Relaxed surfaces of Tl3Si26 (P-3m1)

Miller indices refer to the conventional cell with roughly a = 3.8 Å, c = 48.4 Å. A slab's termination, or an adsorbate's site, needn't be the most stable one. Unless it was free, the lattice is the bulk crystal's, which may come from another functional.

A (01-17) slab (104 Si and 12 Tl atoms), relaxed in r2SCAN+rVV10 with the first 63 atoms held:
116
Lattice="3.8433 0 0 -1.9216 53.4979 0 0 0 29.4625" pbc="T T F"
Si 0 42.287 11.432
Si 0 11.068 11.746
Si 1.922 18.868 11.67
Si 0 46.778 11.724
Si 1.922 38.978 11.8
Si 0 15.56 12.038
Si 1.922 7.776 12.106
Si 1.922 43.475 12.09
Si 0 35.67 12.168
Si 1.922 12.252 12.406
Si 1.922 32.362 12.537
Si 0 40.168 12.457
Si 0 8.941 12.775
Si 1.922 36.86 12.825
Si 0 29.053 12.905
Tl 1.922 0.436 13.192
Tl 0 2.899 13.233
Si 0 33.551 13.194
Tl 1.922 5.362 13.274
Si 1.922 25.745 13.273
Si 0 22.437 13.641
Si 1.922 30.243 13.562
Si 1.922 50.355 13.691
Si 0 26.934 13.93
Si 1.922 19.128 14.009
Si 0 47.044 14.06
Si 1.922 23.626 14.298
Si 0 15.821 14.377
Si 1.922 43.736 14.428
Si 0 51.52 14.36
Si 1.922 12.518 14.742
Si 0 20.318 14.666
Si 1.922 48.228 14.72
Si 0 40.428 14.797
Si 1.922 17.009 15.034
Si 0 9.226 15.102
Si 0 44.925 15.086
Si 1.922 37.12 15.165
Si 0 13.701 15.402
Si 0 33.811 15.533
Si 1.922 41.617 15.454
Si 1.922 10.391 15.771
Si 0 38.309 15.822
Si 1.922 30.503 15.901
Tl 0 1.885 16.188
Tl 1.922 4.349 16.229
Si 1.922 35.001 16.19
Tl 0 6.812 16.27
Si 0 27.194 16.269
Si 1.922 23.886 16.637
Si 0 31.692 16.558
Si 0 51.804 16.688
Si 1.922 28.384 16.926
Si 0 20.578 17.005
Si 1.922 48.494 17.057
Si 0 25.075 17.294
Si 1.922 17.27 17.373
Si 0 45.186 17.425
Si 1.922 52.97 17.356
Si 0 13.967 17.738
Si 1.922 21.767 17.662
Si 0 49.677 17.717
Si 1.922 41.877 17.793
Tl 0 0.498 7.441
Si 0 44.061 7.749
Tl 0 51.426 8.045
Si 1.922 47.376 8.387
Si 0 48.671 8.426
Si 0 37.503 8.546
Si 1.922 45.087 8.649
Si 1.922 40.795 9.021
Si 0 42.093 9.043
Si 0 30.919 9.27
Si 1.922 38.528 9.445
Si 1.922 34.201 9.736
Si 0 35.498 9.773
Si 0 24.361 9.975
Tl 1.922 1.792 10.169
Si 1.922 31.938 10.178
Si 1.922 27.623 10.48
Si 0 28.919 10.5
Tl 1.922 52.688 10.547
Si 0 48.941 10.783
Si 1.922 25.36 10.916
Si 0 17.703 11.04
Si 1.922 45.613 11.014
Si 1.922 21.11 11.148
Si 0 22.379 11.223
Si 1.922 50.15 11.383
Si 1.922 14.387 11.633
Si 1.922 46.356 17.831
Si 0 18.466 17.998
Si 1.922 10.538 18.136
Si 0 38.378 18.238
Si 1.922 39.642 18.325
Si 0 43.043 18.411
Si 1.922 15.131 18.467
Si 1.922 35.416 18.547
Si 0 11.821 18.63
Tl 1.922 7.635 18.778
Si 0 31.865 18.953
Si 1.922 33.158 18.976
Si 1.922 28.877 19.285
Si 0 36.405 19.493
Si 0 25.328 19.667
Si 1.922 26.623 19.708
Si 1.922 22.34 20.024
Si 0 29.884 20.204
Si 0 18.782 20.355
Si 1.922 20.083 20.401
Tl 0 9.44 20.715
Si 1.922 15.833 20.827
Si 0 23.35 20.931
Si 0 12.274 20.97
Si 1.922 13.554 20.972
Si 0 16.856 21.71

A (01-16) slab (104 Si and 12 Tl atoms), relaxed in r2SCAN+rVV10 with the first 46 atoms held:
116
Lattice="3.8433 0 0 0 52.1345 0 0 0 26.5919" pbc="T T F"
Si 1.922 40.701 10.922
Si 0 37.377 11.1
Si 1.922 34.053 11.277
Si 0 48.476 11.302
Si 0 30.729 11.455
Si 1.922 45.168 11.472
Si 1.922 27.405 11.632
Si 0 41.85 11.647
Si 0 24.081 11.809
Si 1.922 38.527 11.824
Si 1.922 20.757 11.987
Si 0 35.203 12.002
Si 0 17.433 12.164
Si 1.922 31.879 12.179
Si 1.922 14.109 12.341
Si 0 28.555 12.356
Si 0 10.791 12.516
Si 1.922 25.23 12.534
Si 1.922 7.484 12.687
Si 0 21.906 12.711
Si 1.922 18.582 12.888
Si 0 15.258 13.066
Si 1.922 11.935 13.243
Tl 1.922 0.093 13.349
Si 0 8.608 13.421
Tl 0 2.55 13.531
Si 0 48.626 13.642
Tl 1.922 5.007 13.714
Si 1.922 45.3 13.82
Si 0 41.976 13.997
Si 1.922 38.652 14.174
Si 0 35.328 14.352
Si 1.922 49.751 14.376
Si 1.922 32.004 14.529
Si 0 46.443 14.547
Si 0 28.68 14.706
Si 1.922 43.125 14.722
Si 1.922 25.356 14.884
Si 0 39.801 14.899
Si 0 22.032 15.061
Si 1.922 36.478 15.076
Si 1.922 18.708 15.238
Si 0 33.154 15.253
Si 0 15.384 15.416
Si 1.922 29.83 15.431
Si 1.922 12.066 15.591
Tl 0 0.264 7.092
Tl 1.922 49.11 7.195
Si 1.922 41.722 7.409
Si 0 4.992 7.5
Si 1.922 35.01 7.679
Tl 1.922 2.983 7.812
Si 1.922 28.358 8.028
Si 0 42.866 7.955
Si 0 36.148 8.178
Si 1.922 46.485 8.312
Si 1.922 21.724 8.36
Si 0 29.496 8.52
Si 0 45.117 8.454
Si 1.922 15.15 8.668
Si 0 38.368 8.834
Si 1.922 39.766 8.752
Si 1.922 8.765 8.898
Si 0 22.856 8.882
Si 1.922 33.114 9.106
Si 0 16.271 9.212
Si 0 31.713 9.189
Si 0 9.849 9.486
Si 0 25.069 9.543
Si 1.922 26.469 9.459
Tl 0 50.56 9.641
Si 0 5.766 9.71
Si 1.922 19.852 9.812
Si 0 18.462 9.9
Si 1.922 13.319 10.152
Tl 1.922 0.807 10.276
Si 0 11.966 10.268
Si 1.922 6.942 10.366
Tl 0 3.277 10.613
Si 1.922 47.318 10.561
Si 0 44.07 10.691
Si 0 26.488 15.612
Si 0 8.921 15.834
Si 1.922 23.191 15.794
Si 0 19.837 15.966
Si 1.922 16.535 16.145
Si 0 13.208 16.246
Tl 0 1.132 16.371
Tl 0 6.223 16.413
Tl 1.922 3.647 16.592
Si 1.922 10.01 16.694
Si 1.922 50.247 16.713
Si 0 46.641 16.908
Si 1.922 47.955 16.939
Si 1.922 43.527 17.102
Si 0 39.929 17.274
Si 1.922 41.239 17.397
Si 1.922 36.832 17.456
Si 0 33.29 17.627
Si 1.922 29.757 17.844
Si 0 51.066 17.832
Si 1.922 34.552 17.851
Si 0 26.676 17.98
Si 0 44.543 18.022
Si 0 31.011 18.105
Si 1.922 23.057 18.216
Si 0 19.909 18.338
Si 0 24.363 18.288
Si 0 37.84 18.405
Si 0 12.735 18.555
Si 1.922 16.257 18.55
Si 0 17.571 18.628
Si 1.922 11.081 18.922
Si 1.922 27.664 18.95
Si 1.922 20.93 19.269
Si 1.922 13.949 19.449
